Relaxed structures: R-3m PdCoO2(0001) on I4/mcm TiSb2(112)

8 cells of PdCoO2(0001) on 1 of TiSb2(112), with [1-210] along [11-1]; the film is strained by −1.7% and −3.2% in the plane and +1.2% along its normal. The learned potential PET-MAD placed the film on the substrate, for up to three pairs of terminations. DFT then relaxed up to 6 Å on each side of the interface, with the rest of the substrate held and the rest of the film rigid, and the same atoms of each slab alone.

The interface (16 Co, 32 O, 16 Pd, 20 Sb and 10 Ti atoms), relaxed in r2SCAN+rVV10:
94
Lattice="5.5371 0 0 0 9.4434 0 0 0 35.84" pbc="T T F"
Sb 3.29 2.363 6.511
Sb 1.446 8.542 7.148
Sb 1.455 5.618 7.152
Ti 4.294 4.76 7.426
Ti 4.29 9.406 7.426
Sb 0.391 2.358 7.874
Sb 4.293 7.084 8.995
Ti 0.256 0.022 9.764
Sb 3.008 0.921 9.764
Sb 3.004 3.798 9.756
Ti 0.252 4.703 9.766
Sb 1.796 7.083 10.469
Sb 0.228 2.362 11.469
Ti 1.76 0 12.222
Ti 1.76 4.722 12.222
Sb 4.529 5.648 12.222
Sb 4.529 8.517 12.222
Sb 3.273 2.361 12.988
Sb 1.711 7.08 13.944
Sb 0.41 0.891 14.58
Sb 0.412 3.825 14.586
Ti 3.23 4.735 14.721
Ti 3.229 9.425 14.714
Sb 4.818 7.076 15.512
Sb 3.299 2.362 16.591
Ti 4.855 4.788 17.177
Ti 4.862 9.355 17.164
Sb 2.119 5.547 17.276
Sb 2.128 8.632 17.28
Sb 0.571 2.353 17.376
Pd 4.92 7.122 18.921
Pd 2.285 2.393 19.331
Pd 0.78 0.043 19.383
Pd 3.554 0.015 19.366
Pd 0.78 4.749 19.39
Pd 3.545 4.779 19.374
Pd 2.148 7.111 19.381
Pd 4.968 2.406 19.542
O 0.74 0.022 21.502
O 3.536 0.02 21.506
O 2.144 2.381 21.504
O 0.744 4.731 21.503
O 3.535 4.726 21.51
O 2.14 7.1 21.484
O 4.908 7.095 21.475
O 4.886 2.374 21.586
Co 2.137 0.794 22.489
Co 4.902 0.786 22.521
Co 0.75 3.16 22.51
Co 3.515 3.159 22.521
Co 2.139 5.52 22.484
Co 4.906 5.525 22.483
Co 0.746 7.872 22.469
Co 3.533 7.872 22.472
O 0.759 1.573 23.494
O 3.511 1.566 23.499
O 4.906 3.944 23.498
O 2.13 3.951 23.489
O 0.755 6.301 23.476
O 3.521 6.297 23.477
O 4.909 8.636 23.483
O 2.138 8.652 23.477
Pd 0.754 1.576 25.483
Pd 3.522 1.576 25.483
Pd 2.138 3.937 25.483
Pd 4.907 3.937 25.483
Pd 0.754 6.298 25.483
Pd 3.522 6.298 25.483
Pd 2.138 8.658 25.483
Pd 4.907 8.658 25.483
O 0.757 1.582 27.446
O 3.525 1.582 27.446
O 2.141 3.943 27.446
O 4.91 3.943 27.446
O 0.757 6.304 27.446
O 3.525 6.304 27.446
O 2.141 8.665 27.446
O 4.91 8.665 27.446
Co 0.756 0 28.463
Co 3.524 0 28.463
Co 2.14 2.361 28.463
Co 4.908 2.361 28.463
Co 0.756 4.722 28.463
Co 3.524 4.722 28.463
Co 2.14 7.083 28.463
Co 4.908 7.083 28.463
O 2.139 0.782 29.36
O 4.908 0.782 29.36
O 0.755 3.143 29.36
O 3.524 3.143 29.36
O 2.139 5.503 29.36
O 4.908 5.503 29.36
O 0.755 7.864 29.36
O 3.524 7.864 29.36

The strained slab of R-3m PdCoO2(0001) alone (16 Co, 32 O and 16 Pd atoms), relaxed in r2SCAN+rVV10:
64
Lattice="5.5371 0 0 0 9.4434 0 0 0 23.04" pbc="T T F"
Pd 2.139 2.348 6.544
Pd 4.908 2.348 6.544
Pd 0.755 4.709 6.544
Pd 3.524 4.709 6.544
Pd 2.139 7.07 6.544
Pd 4.908 7.07 6.544
Pd 0.755 9.431 6.544
Pd 3.524 9.431 6.544
O 0.752 0.003 8.615
O 3.521 0.003 8.615
O 2.136 2.364 8.615
O 4.905 2.364 8.615
O 0.752 4.725 8.615
O 3.521 4.725 8.615
O 2.136 7.086 8.615
O 4.905 7.086 8.615
Co 2.136 0.782 9.601
Co 4.905 0.782 9.601
Co 0.752 3.143 9.601
Co 3.521 3.143 9.601
Co 2.136 5.504 9.601
Co 4.905 5.504 9.601
Co 0.752 7.865 9.601
Co 3.521 7.865 9.601
O 0.753 1.561 10.595
O 3.521 1.561 10.595
O 2.137 3.922 10.595
O 4.905 3.923 10.595
O 0.752 6.283 10.595
O 3.521 6.283 10.595
O 2.137 8.644 10.595
O 4.905 8.644 10.595
Pd 0.753 1.563 12.599
Pd 3.522 1.563 12.599
Pd 2.138 3.923 12.599
Pd 4.906 3.923 12.599
Pd 0.753 6.284 12.599
Pd 3.522 6.284 12.599
Pd 2.138 8.645 12.599
Pd 4.906 8.645 12.599
O 0.756 1.569 14.562
O 3.525 1.569 14.562
O 2.14 3.929 14.562
O 4.909 3.929 14.562
O 0.756 6.29 14.562
O 3.525 6.29 14.562
O 2.14 8.651 14.562
O 4.909 8.651 14.562
Co 2.139 2.348 15.579
Co 4.908 2.348 15.579
Co 0.755 4.708 15.579
Co 3.524 4.708 15.579
Co 2.139 7.069 15.579
Co 4.908 7.069 15.579
Co 0.755 9.43 15.579
Co 3.524 9.43 15.579
O 2.139 0.768 16.476
O 4.907 0.768 16.476
O 0.754 3.129 16.476
O 3.523 3.129 16.476
O 2.139 5.49 16.476
O 4.907 5.49 16.476
O 0.754 7.851 16.476
O 3.523 7.851 16.476

The interface (16 Co, 32 O, 16 Pd, 20 Sb and 10 Ti atoms), relaxed in r2SCAN+rVV10:
94
Lattice="5.5371 0 0 0 9.4434 0 0 0 38.4" pbc="T T F"
Sb 1.684 4.616 7.286
Ti 4.495 4.641 7.655
Sb 0.044 2.223 8.023
Sb 4.509 7.08 8.962
Ti 0.26 0.048 9.842
Sb 2.996 0.853 9.798
Sb 3.052 3.728 9.923
Ti 0.27 4.645 9.939
Sb 1.841 7.092 10.39
Sb 0.253 2.337 11.609
Ti 1.77 4.754 12.313
Sb 4.536 5.654 12.335
Sb 4.502 8.521 12.277
Ti 1.743 9.414 12.314
Sb 3.306 2.361 13.063
Sb 1.702 7.108 14.027
Sb 0.508 3.766 14.744
Ti 3.234 0.012 14.751
Ti 3.256 4.734 14.758
Sb 0.501 0.858 14.885
Sb 4.758 7.172 15.507
Sb 3.21 2.289 16.489
Ti 4.766 4.746 17.049
Sb 2.021 5.787 17.122
Ti 4.793 9.429 17.471
Sb 0.706 2.233 18.235
Sb 2.025 8.749 18.162
Sb 4.667 7.064 18.93
Sb 3.487 3.708 19.227
Ti 0.725 4.789 19.392
Pd 4.878 9.279 20.473
Pd 2.095 9.13 20.777
Pd 0.752 2.138 20.92
Pd 3.509 2.071 21.108
Pd 0.678 6.81 21.07
Pd 3.498 6.867 21.144
Pd 2.167 4.478 21.292
Pd 4.863 4.46 21.296
O 2.099 9.164 23.124
O 0.717 2.078 23.167
O 3.487 2.062 23.225
O 0.724 6.789 23.222
O 3.469 6.788 23.244
O 4.867 9.158 23.158
O 2.093 4.441 23.32
O 4.873 4.439 23.331
Co 2.096 1.28 24.167
Co 4.874 1.274 24.17
Co 0.715 3.635 24.25
Co 2.096 6.034 24.249
Co 4.867 6.034 24.243
Co 0.714 8.396 24.156
Co 3.484 8.395 24.165
Co 3.483 3.635 24.26
O 0.718 0.509 25.173
O 3.485 0.516 25.176
O 2.097 2.838 25.21
O 4.871 2.841 25.21
O 0.711 5.236 25.226
O 3.484 5.24 25.228
O 2.098 7.632 25.192
O 4.87 7.635 25.189
Pd 0.718 0.511 27.196
Pd 3.486 0.511 27.196
Pd 2.102 2.872 27.196
Pd 4.87 2.872 27.196
Pd 0.718 5.233 27.196
Pd 3.486 5.233 27.196
Pd 2.102 7.593 27.196
Pd 4.87 7.593 27.196
O 0.721 0.505 29.159
O 3.489 0.505 29.159
O 2.105 2.866 29.159
O 4.873 2.866 29.159
O 0.721 5.227 29.159
O 3.489 5.227 29.159
O 2.105 7.587 29.159
O 4.873 7.587 29.159
Co 0.72 2.087 30.176
Co 3.488 2.087 30.176
Co 2.104 4.447 30.176
Co 4.872 4.447 30.176
Co 0.72 6.808 30.176
Co 3.488 6.808 30.176
Co 2.104 9.169 30.176
Co 4.872 9.169 30.176
O 2.103 1.305 31.072
O 4.872 1.305 31.072
O 0.719 3.666 31.072
O 3.487 3.666 31.072
O 2.103 6.027 31.072
O 4.872 6.027 31.072
O 0.719 8.388 31.072
O 3.487 8.388 31.072

The interface (16 Co, 32 O, 16 Pd, 20 Sb and 10 Ti atoms), relaxed in r2SCAN+rVV10:
94
Lattice="5.5371 0 0 0 9.4434 0 0 0 35.84" pbc="T T F"
Sb 1.532 5.572 6.549
Sb 1.523 8.592 6.546
Ti 4.372 4.785 6.874
Ti 4.369 9.379 6.871
Sb 5.509 2.358 7.306
Sb 4.329 7.084 8.438
Sb 2.989 0.929 9.13
Sb 2.985 3.789 9.122
Ti 0.246 0.027 9.164
Ti 0.243 4.698 9.167
Sb 1.812 7.083 9.888
Sb 0.231 2.362 10.882
Ti 1.76 0 11.626
Ti 1.76 4.722 11.626
Sb 4.529 5.648 11.626
Sb 4.529 8.517 11.626
Sb 3.306 2.361 12.375
Sb 1.75 7.066 13.379
Ti 3.238 0.018 14.052
Sb 0.494 0.903 14.078
Sb 0.513 3.79 14.229
Ti 3.296 4.67 14.156
Sb 4.664 7.141 14.537
Sb 3.373 2.256 15.786
Ti 4.862 9.434 16.697
Sb 2.135 5.379 16.808
Sb 2.136 8.492 17.01
Ti 4.843 4.102 17.238
Sb 1.049 1.985 17.258
Sb 5.03 6.806 17.404
Pd 4.978 0.805 19.185
Pd 3.587 3.164 19.166
Pd 2.211 0.805 19.257
Pd 0.812 7.872 19.329
Pd 3.565 7.909 19.265
Pd 0.785 3.208 19.426
Pd 2.196 5.509 19.37
Pd 4.917 5.476 19.511
O 2.197 0.814 21.445
O 4.952 0.818 21.442
O 0.803 3.185 21.501
O 3.568 3.176 21.468
O 2.189 5.535 21.481
O 4.952 5.527 21.549
O 0.807 7.898 21.471
O 3.572 7.895 21.455
Co 0.799 1.581 22.446
Co 3.573 1.59 22.442
Co 2.192 8.684 22.448
Co 4.957 8.683 22.445
Co 4.948 3.942 22.485
Co 2.192 3.954 22.468
Co 0.809 6.322 22.479
Co 3.564 6.324 22.475
O 0.805 0.011 23.444
O 3.575 0.014 23.444
O 2.186 2.365 23.449
O 4.956 2.354 23.452
O 0.803 4.732 23.467
O 3.567 4.734 23.465
O 2.187 7.111 23.456
O 4.955 7.104 23.457
Pd 0.805 0.016 25.45
Pd 3.573 0.016 25.45
Pd 2.189 2.377 25.45
Pd 4.957 2.377 25.45
Pd 0.805 4.737 25.45
Pd 3.573 4.737 25.45
Pd 2.189 7.098 25.45
Pd 4.957 7.098 25.45
O 0.807 0.022 27.413
O 3.576 0.022 27.413
O 2.192 2.383 27.413
O 4.96 2.383 27.413
O 0.807 4.744 27.413
O 3.576 4.744 27.413
O 2.192 7.104 27.413
O 4.96 7.104 27.413
Co 2.191 0.801 28.43
Co 4.959 0.801 28.43
Co 0.806 3.162 28.43
Co 3.575 3.162 28.43
Co 2.191 5.523 28.43
Co 4.959 5.523 28.43
Co 0.806 7.883 28.43
Co 3.575 7.883 28.43
O 0.806 1.582 29.326
O 3.574 1.582 29.326
O 2.19 3.943 29.326
O 4.959 3.943 29.326
O 0.806 6.304 29.326
O 3.574 6.304 29.326
O 2.19 8.665 29.326
O 4.959 8.665 29.326
